Relaxed structures: Pnnm OsP2(101) on I-42m Cu2CdSiTe4(001)

1 cell of OsP2(101) on 1 of Cu2CdSiTe4(001), with [010] along [100]; the film is strained by +4.2% and +3.8% in the plane and −0.1% along its normal. The learned potential PET-MAD placed the film on the substrate, for up to three pairs of terminations. DFT then relaxed up to 6 Å on each side of the interface, with the rest of the substrate held and the rest of the film rigid, and the same atoms of each slab alone.

The interface (4 Cd, 8 Cu, 18 Os, 36 P, 4 Si and 16 Te atoms), relaxed in r2SCAN+rVV10:
86
Lattice="6.1193 0 0 0 6.1193 0 0 0 57.6" pbc="T T F"
Cu 3.054 0.032 6.823
Te 4.938 1.543 6.831
Te 1.202 4.6 6.828
Cd 3.054 3.055 8.368
Si 6.117 0.001 8.463
Te 1.423 1.406 10.037
Te 4.691 4.713 10.032
Cu 3.06 0 11.385
Cu 0 3.06 11.385
Te 4.465 1.655 12.741
Te 1.655 4.465 12.741
Cd 0 0 14.332
Si 3.06 3.06 14.332
Te 1.655 1.655 15.923
Te 4.465 4.465 15.923
Cu 3.06 0 17.279
Cu 0 3.06 17.279
Te 4.714 1.405 18.635
Te 1.405 4.714 18.635
Si 0 0 20.226
Cd 3.06 3.06 20.226
Te 1.405 1.405 21.817
Te 4.714 4.714 21.817
Cu 3.06 0 23.173
Cu 0 3.06 23.173
Te 4.418 1.705 24.471
Te 1.565 4.542 24.611
Si 3.027 3.084 26.113
Cd 6.094 0.381 26.28
Te 4.768 4.313 27.554
Te 2.35 1.144 27.659
Cu 0.105 2.423 28.215
P 5.351 0.949 29.775
P 0.75 3.988 29.929
Os 1.532 1.7 30.223
Os 4.639 4.756 30.254
P 3.817 2.495 30.543
P 2.36 5.565 30.497
P 0.759 2.466 32.304
P 5.366 5.539 32.296
Os 1.538 0.153 32.669
Os 4.584 3.223 32.703
P 3.814 0.938 33.088
P 2.327 3.988 33.099
P 0.767 0.934 34.797
P 5.37 4.003 34.79
Os 4.599 1.701 35.205
Os 1.541 4.759 35.206
P 2.314 2.477 35.61
P 3.833 5.513 35.619
P 5.37 2.478 37.328
P 0.767 5.528 37.334
Os 4.599 0.176 37.743
Os 1.541 3.234 37.744
P 2.314 0.952 38.148
P 3.833 3.988 38.157
P 5.37 0.954 39.866
P 0.767 4.003 39.872
Os 1.541 1.709 40.282
Os 4.599 4.771 40.281
P 3.833 2.463 40.695
P 2.314 5.546 40.686
P 0.767 2.478 42.41
P 5.37 5.548 42.404
Os 1.541 0.184 42.819
Os 4.599 3.246 42.819
P 3.833 0.938 43.233
P 2.314 4.021 43.223
P 0.767 0.953 44.948
P 5.37 4.023 44.941
Os 4.599 1.721 45.356
Os 1.541 4.779 45.357
P 2.314 2.497 45.761
P 3.833 5.533 45.77
P 5.384 2.459 47.467
P 0.758 5.52 47.468
Os 4.615 0.174 47.867
Os 1.528 3.234 47.866
P 2.312 0.93 48.256
P 3.829 3.985 48.259
P 5.368 0.84 50.172
P 0.774 3.901 50.173
Os 1.648 1.607 50.287
Os 4.491 4.665 50.29
P 2.367 5.499 50.649
P 3.774 2.436 50.651

The strained slab of Pnnm OsP2(101) alone (18 Os and 36 P atoms), relaxed in r2SCAN+rVV10:
54
Lattice="6.1193 0 0 0 6.1193 0 0 0 34.56" pbc="T T F"
P 5.412 0.976 6.917
P 0.709 4.035 6.917
Os 1.418 1.804 7.278
Os 4.703 4.864 7.277
P 3.796 2.588 7.439
P 2.325 5.647 7.438
P 0.732 2.463 9.328
P 5.39 5.525 9.326
Os 1.551 0.142 9.697
Os 4.571 3.203 9.696
P 3.811 0.937 10.093
P 2.311 3.997 10.089
P 0.76 0.93 11.8
P 5.363 4 11.794
Os 4.591 1.697 12.209
Os 1.533 4.755 12.21
P 2.306 2.473 12.614
P 3.825 5.509 12.623
P 5.363 2.475 14.332
P 0.76 5.524 14.338
Os 4.591 0.173 14.747
Os 1.533 3.231 14.747
P 2.306 0.948 15.151
P 3.825 3.985 15.161
P 5.363 0.95 16.869
P 0.76 4 16.876
Os 1.533 1.706 17.285
Os 4.591 4.767 17.284
P 3.825 2.46 17.698
P 2.306 5.543 17.689
P 0.76 2.475 19.413
P 5.363 5.544 19.407
Os 1.533 0.181 19.823
Os 4.591 3.242 19.822
P 3.825 0.935 20.236
P 2.306 4.018 20.227
P 5.363 4.02 21.945
P 0.76 0.95 21.951
Os 4.591 1.717 22.36
Os 1.533 4.775 22.36
P 2.306 2.493 22.765
P 3.825 5.529 22.774
P 5.376 2.455 24.47
P 0.75 5.517 24.471
Os 4.608 0.171 24.871
Os 1.52 3.231 24.87
P 2.305 0.926 25.26
P 3.822 3.981 25.263
P 5.361 0.836 27.176
P 0.766 3.898 27.177
Os 1.641 1.603 27.291
Os 4.484 4.661 27.293
P 3.766 2.433 27.654
P 2.359 5.495 27.653
